Relaxed structures: R3m BaTiO3(11-20) on I-42d CuInS2(101)

3 cells of BaTiO3(11-20) on 2 of CuInS2(101), with [1-102] along [010]; the film is strained by +3.2% and −3.0% in the plane and −0.2% along its normal. The learned potential PET-MAD placed the film on the substrate, for up to three pairs of terminations. DFT then relaxed up to 6 Å on each side of the interface, with the rest of the substrate held and the rest of the film rigid, and the same atoms of each slab alone.

The interface (21 Ba, 20 Cu, 20 In, 63 O, 40 S and 21 Ti atoms), relaxed in r2SCAN+rVV10:
185
Lattice="5.4971 0 0 0 12.3887 0 0 0 57.6" pbc="T T F"
S 1.465 2.058 6.676
S 4.213 8.253 6.676
Cu 5.491 0.662 7.313
Cu 2.743 6.857 7.313
Cu 0.31 3.42 7.964
Cu 3.058 9.614 7.964
S 1.242 5.568 8.143
S 3.99 11.762 8.143
In 2.645 1.441 8.724
In 5.393 7.635 8.724
S 4.224 3.237 9.508
S 1.476 9.432 9.508
In 2.75 5.154 10.092
In 0.001 11.348 10.092
S 1.394 0.859 10.831
S 4.143 7.053 10.831
Cu 0.013 2.629 11.314
Cu 2.761 8.823 11.314
S 1.215 4.486 11.926
S 3.963 10.68 11.926
Cu 2.748 0.145 12.542
Cu 0 6.339 12.542
S 4.123 1.927 13.015
S 1.374 8.122 13.015
In 2.748 3.852 13.773
In 0 10.046 13.773
S 4.282 5.705 14.389
S 1.534 11.899 14.389
In 0 1.364 15.005
In 2.748 7.559 15.005
S 1.374 3.289 15.764
S 4.123 9.483 15.764
Cu 0 5.071 16.237
Cu 2.748 11.266 16.237
S 3.963 0.73 16.852
S 1.215 6.925 16.852
Cu 2.748 2.584 17.468
Cu 0 8.778 17.468
S 4.123 4.367 17.941
S 1.374 10.561 17.941
In 0 0.097 18.7
In 2.748 6.291 18.7
S 1.534 1.95 19.316
S 4.282 8.144 19.316
In 0 3.803 19.931
In 2.748 9.998 19.931
S 1.374 5.728 20.69
S 4.123 11.922 20.69
Cu 2.748 1.316 21.163
Cu 0 7.51 21.163
S 3.963 3.17 21.779
S 1.215 9.364 21.779
Cu 2.748 5.023 22.394
Cu 0 11.217 22.394
S 1.374 0.611 22.867
S 4.123 6.806 22.867
In 0 2.536 23.626
In 2.748 8.73 23.626
S 1.534 4.389 24.242
S 4.282 10.584 24.242
In 2.748 0.048 24.858
In 0 6.243 24.858
S 4.136 1.959 25.598
S 1.381 8.153 25.634
Cu 2.829 3.777 26.035
Cu 0.015 9.953 26.098
S 3.96 5.646 26.717
S 1.248 11.792 26.731
Cu 5.452 1.21 27.338
Cu 2.665 7.439 27.419
S 1.334 3.054 27.619
S 4.106 9.215 27.782
In 0.109 5.031 28.465
In 2.834 11.192 28.592
S 4.222 0.738 29.194
S 1.572 6.814 29.353
In 2.692 2.638 29.58
In 5.374 8.575 29.778
S 4.36 4.18 30.374
S 1.358 10.581 30.419
O 1.812 3.044 31.48
O 4.514 7.666 31.52
O 4.316 11.321 31.698
Ba 0.285 0.961 32.298
Ba 0.46 5.268 32.638
O 3.13 1.179 32.892
Ti 2.988 2.984 32.921
O 3.095 5.542 32.854
Ti 3.319 7.338 32.929
Ba 0.342 9.411 33.018
Ti 3.18 11.245 32.97
O 2.976 9.383 33.077
O 4.603 3.272 34.045
O 1.505 11.598 34.142
O 1.663 7.354 34.212
O 1.806 3.239 34.261
O 4.491 7.377 34.317
O 4.335 11.418 34.411
O 0.32 1.252 35.63
Ti 0.306 3.054 35.608
Ba 3.138 5.213 35.615
O 0.383 5.337 35.624
Ba 3.076 1.069 35.655
Ti 0.428 7.154 35.66
Ba 3.124 9.328 35.743
O 0.386 9.533 35.699
Ti 0.364 11.371 35.661
O 1.75 3.221 37.049
O 4.486 3.242 36.985
O 1.754 11.518 37.038
O 1.75 7.338 37.052
O 4.499 7.349 37.069
O 4.491 11.524 37.112
Ba 0.369 1.079 38.468
O 3.142 1.235 38.48
Ti 3.091 3.075 38.453
Ba 0.369 5.208 38.468
O 3.142 5.365 38.48
Ti 3.091 7.205 38.453
Ba 0.369 9.338 38.468
O 3.142 9.494 38.48
Ti 3.091 11.335 38.453
O 1.76 3.228 39.886
O 4.511 3.225 39.913
O 1.76 7.357 39.886
O 4.511 7.354 39.913
O 1.76 11.487 39.886
O 4.511 11.484 39.913
Ba 3.118 1.079 41.29
O 0.394 1.235 41.301
Ti 0.342 3.075 41.275
Ba 3.118 5.208 41.29
O 0.394 5.365 41.301
Ti 0.342 7.205 41.275
Ba 3.118 9.338 41.29
O 0.394 9.494 41.301
Ti 0.342 11.335 41.275
O 1.763 3.225 42.735
O 4.508 3.228 42.707
O 1.763 7.354 42.735
O 4.508 7.357 42.707
O 1.763 11.484 42.735
O 4.508 11.487 42.707
Ba 0.369 1.079 44.111
O 3.142 1.235 44.123
Ti 3.091 3.075 44.096
Ba 0.369 5.208 44.111
O 3.142 5.365 44.123
Ti 3.091 7.205 44.096
Ba 0.369 9.338 44.111
O 3.142 9.494 44.123
Ti 3.091 11.335 44.096
O 1.76 3.228 45.529
O 1.76 7.357 45.529
O 1.76 11.487 45.529
O 4.511 3.225 45.556
O 4.511 7.354 45.556
O 4.511 11.484 45.556
Ba 3.125 1.069 46.907
Ti 0.412 3.053 46.946
Ba 3.125 5.199 46.907
Ti 0.412 7.182 46.946
Ba 3.125 9.328 46.907
Ti 0.412 11.312 46.946
O 0.385 1.232 46.956
O 0.385 5.361 46.956
O 0.385 9.491 46.956
O 4.41 3.21 48.236
O 4.41 7.34 48.236
O 4.41 11.47 48.236
O 1.58 3.268 48.461
O 1.58 7.398 48.461
O 1.58 11.527 48.461
Ti 3.271 3.079 49.632
Ti 3.271 7.209 49.632
Ti 3.271 11.338 49.632
O 2.995 1.222 49.714
O 2.995 5.351 49.714
O 2.995 9.481 49.714
Ba 0.315 1.091 49.94
Ba 0.315 5.22 49.94
Ba 0.315 9.35 49.94
O 4.448 3.241 50.926
O 4.448 7.37 50.926
O 4.448 11.5 50.926

The strained slab of R3m BaTiO3(11-20) alone (21 Ba, 63 O and 21 Ti atoms), relaxed in r2SCAN+rVV10:
105
Lattice="5.4971 0 0 0 12.3887 0 0 0 33.6" pbc="T T F"
O 1.68 3.24 7.195
O 4.478 7.373 7.182
O 4.471 11.503 7.192
Ba 0.312 1.118 8.172
Ba 0.364 5.25 8.177
Ba 0.314 9.377 8.155
O 3.091 1.222 8.408
O 3.103 5.341 8.405
O 2.986 9.496 8.388
Ti 2.882 3.106 8.458
Ti 3.292 7.224 8.457
Ti 3.269 11.37 8.458
O 4.638 3.263 9.588
O 1.565 7.358 9.6
O 1.542 11.566 9.609
O 1.815 3.233 9.908
O 4.393 7.387 9.883
O 4.367 11.45 9.893
O 0.32 1.245 11.123
Ti 0.287 3.064 11.129
O 0.362 5.373 11.123
Ti 0.402 7.193 11.136
O 0.377 9.501 11.12
Ti 0.388 11.323 11.137
Ba 3.075 1.085 11.176
Ba 3.118 5.22 11.178
Ba 3.108 9.347 11.176
O 4.47 3.249 12.508
O 1.755 7.359 12.516
O 1.749 11.497 12.517
O 1.728 3.23 12.597
O 4.499 7.373 12.586
O 4.495 11.496 12.589
Ba 0.364 1.083 13.967
O 3.137 1.239 13.978
Ti 3.085 3.079 13.951
Ba 0.364 5.212 13.967
O 3.137 5.369 13.978
Ti 3.085 7.209 13.951
Ba 0.364 9.342 13.967
O 3.137 9.498 13.978
Ti 3.085 11.339 13.951
O 1.754 3.232 15.384
O 4.506 3.229 15.412
O 1.754 7.361 15.384
O 4.506 7.358 15.412
O 1.754 11.491 15.384
O 4.506 11.488 15.412
Ba 3.112 1.083 16.788
O 0.388 1.239 16.799
Ti 0.337 3.079 16.773
Ba 3.112 5.212 16.788
O 0.388 5.369 16.799
Ti 0.337 7.209 16.773
Ba 3.112 9.342 16.788
O 0.388 9.498 16.799
Ti 0.337 11.339 16.773
O 1.757 3.229 18.233
O 4.503 3.232 18.205
O 1.757 7.358 18.233
O 4.503 7.361 18.205
O 1.757 11.488 18.233
O 4.503 11.491 18.205
Ba 0.364 1.083 19.61
O 3.137 1.239 19.621
Ti 3.085 3.079 19.594
Ba 0.364 5.212 19.61
O 3.137 5.369 19.621
Ti 3.085 7.209 19.594
Ba 0.364 9.342 19.61
O 3.137 9.498 19.621
Ti 3.085 11.339 19.594
O 1.754 3.232 21.027
O 1.754 7.361 21.027
O 1.754 11.491 21.027
O 4.506 3.229 21.055
O 4.506 7.358 21.055
O 4.506 11.488 21.055
Ba 3.119 1.073 22.405
Ti 0.406 3.057 22.445
Ba 3.119 5.203 22.405
Ti 0.406 7.186 22.445
Ba 3.119 9.332 22.405
Ti 0.406 11.316 22.445
O 0.38 1.236 22.454
O 0.38 5.365 22.454
O 0.38 9.495 22.454
O 4.405 3.215 23.734
O 4.405 7.344 23.734
O 4.405 11.474 23.734
O 1.574 3.272 23.959
O 1.574 7.402 23.959
O 1.574 11.531 23.959
Ti 3.266 3.083 25.131
Ti 3.266 7.213 25.131
Ti 3.266 11.342 25.131
O 2.989 1.226 25.212
O 2.989 5.355 25.212
O 2.989 9.485 25.212
Ba 0.309 1.095 25.438
Ba 0.309 5.224 25.438
Ba 0.309 9.354 25.438
O 4.442 3.245 26.424
O 4.442 7.374 26.424
O 4.442 11.504 26.424

The interface (21 Ba, 20 Cu, 20 In, 63 O, 40 S and 21 Ti atoms), relaxed in r2SCAN+rVV10:
185
Lattice="5.4971 0 0 0 12.3887 0 0 0 57.6" pbc="T T F"
S 1.353 5.666 6.543
S 4.101 11.86 6.543
S 4.359 3.288 7.744
S 1.611 9.483 7.744
In 3.139 1.217 7.828
In 0.39 7.411 7.828
In 2.766 5.019 8.409
In 0.017 11.214 8.409
S 1.266 0.827 9.326
S 4.014 7.021 9.326
Cu 5.394 2.672 9.684
Cu 2.646 8.867 9.684
S 1.237 4.461 10.328
S 3.985 10.655 10.328
Cu 2.767 0.115 10.93
Cu 0.018 6.309 10.93
S 4.109 1.922 11.439
S 1.361 8.117 11.439
In 2.748 3.852 12.187
In 0 10.046 12.187
S 4.282 5.705 12.803
S 1.534 11.899 12.803
In 0 1.364 13.419
In 2.748 7.559 13.419
S 1.374 3.289 14.178
S 4.123 9.483 14.178
Cu 0 5.071 14.65
Cu 2.748 11.266 14.65
S 3.963 0.73 15.266
S 1.215 6.925 15.266
Cu 2.748 2.584 15.882
Cu 0 8.778 15.882
S 4.123 4.367 16.355
S 1.374 10.561 16.355
In 0 0.097 17.114
In 2.748 6.291 17.114
S 1.534 1.95 17.729
S 4.282 8.144 17.729
In 0 3.803 18.345
In 2.748 9.998 18.345
S 1.374 5.728 19.104
S 4.123 11.922 19.104
Cu 2.748 1.316 19.577
Cu 0 7.51 19.577
S 3.963 3.17 20.193
S 1.215 9.364 20.193
Cu 2.748 5.023 20.808
Cu 0 11.217 20.808
S 1.374 0.611 21.281
S 4.123 6.806 21.281
In 0 2.536 22.04
In 2.748 8.73 22.04
S 1.534 4.389 22.656
S 4.282 10.584 22.656
In 2.748 0.048 23.271
In 0 6.243 23.271
S 4.123 1.972 24.03
S 1.374 8.167 24.03
Cu 2.748 3.755 24.503
Cu 0 9.95 24.503
S 3.963 5.609 25.119
S 1.215 11.803 25.119
Cu 2.763 7.482 25.731
Cu 5.44 1.212 25.772
S 1.381 2.99 26.146
S 4.096 9.273 26.22
In 0.075 4.947 26.869
In 2.737 11.204 27.023
S 1.419 6.897 27.508
S 4.41 0.568 27.733
In 2.839 2.445 28.066
In 5.314 8.687 28.312
S 4.174 4.43 28.845
Cu 3 6.312 28.938
S 1.191 10.723 28.945
Cu 0.234 0.304 29.716
Cu 0.32 3.536 30.032
S 3.768 8.013 30.133
S 1.791 1.925 30.156
Cu 1.902 9.134 30.281
O 0.699 8.533 31.641
O 5.44 0.091 31.756
O 0.069 4.268 31.854
Ba 4.314 10.287 32.588
Ba 4.122 2.112 32.669
Ba 4.268 6.249 32.737
O 1.614 10.696 33.018
Ti 1.235 0.065 33.057
O 1.429 2.232 33.127
O 1.555 6.256 33.08
Ti 1.283 4.09 33.175
Ti 1.438 8.099 33.17
O 2.995 4.253 34.23
O 2.991 8.434 34.211
O 2.937 0.22 34.307
O 0.119 8.363 34.395
O 0.116 0.112 34.486
O 0.16 4.262 34.56
O 4.165 6.418 35.747
O 4.164 10.493 35.749
Ti 4.116 12.325 35.735
Ba 1.412 2.063 35.838
O 4.176 2.262 35.792
Ti 4.132 4.057 35.778
Ti 4.164 8.23 35.784
Ba 1.422 10.393 35.754
Ba 1.425 6.216 35.855
O 2.767 8.371 37.141
O 0.04 0.122 37.218
O 2.783 0.101 37.169
O 0.019 4.273 37.233
O 2.765 4.252 37.152
O 0.034 8.383 37.178
Ba 4.146 2.094 38.597
O 1.373 2.25 38.608
Ti 1.424 4.091 38.581
Ba 4.146 6.223 38.597
O 1.373 6.38 38.608
Ti 1.424 8.22 38.581
Ba 4.146 10.353 38.597
O 1.373 10.509 38.608
Ti 1.424 12.35 38.581
O 0.003 0.11 40.042
O 2.755 0.113 40.014
O 0.003 4.24 40.042
O 2.755 4.243 40.014
O 0.003 8.37 40.042
O 2.755 8.373 40.014
Ba 1.397 2.094 41.418
O 4.121 2.25 41.429
Ti 4.173 4.091 41.403
Ba 1.397 6.223 41.418
O 4.121 6.38 41.429
Ti 4.173 8.22 41.403
Ba 1.397 10.353 41.418
O 4.121 10.509 41.429
Ti 4.173 12.35 41.403
O 0.007 0.113 42.836
O 0.007 4.243 42.836
O 0.007 8.373 42.836
O 2.752 0.11 42.863
O 2.752 4.24 42.863
O 2.752 8.37 42.863
Ba 4.146 2.094 44.24
Ti 1.424 4.091 44.225
Ba 4.146 6.223 44.24
Ti 1.424 8.22 44.225
Ba 4.146 10.353 44.24
Ti 1.424 12.35 44.225
O 1.373 2.25 44.251
O 1.373 6.38 44.251
O 1.373 10.509 44.251
O 0.003 0.11 45.685
O 2.755 0.113 45.657
O 0.003 4.24 45.685
O 2.755 4.243 45.657
O 0.003 8.37 45.685
O 2.755 8.373 45.657
Ba 1.39 2.084 47.036
Ba 1.39 6.214 47.036
Ba 1.39 10.344 47.036
O 4.13 2.247 47.084
Ti 4.103 4.068 47.075
O 4.13 6.377 47.084
Ti 4.103 8.197 47.075
O 4.13 10.506 47.084
Ti 4.103 12.327 47.075
O 0.104 0.096 48.365
O 0.104 4.226 48.365
O 0.104 8.355 48.365
O 2.935 0.154 48.589
O 2.935 4.284 48.589
O 2.935 8.413 48.589
O 1.52 2.237 49.842
Ti 1.244 4.095 49.761
O 1.52 6.367 49.842
Ti 1.244 8.224 49.761
O 1.52 10.496 49.842
Ti 1.244 12.354 49.761
Ba 4.2 2.106 50.068
Ba 4.2 6.235 50.068
Ba 4.2 10.365 50.068
O 0.067 0.126 51.054
O 0.067 4.256 51.054
O 0.067 8.385 51.054
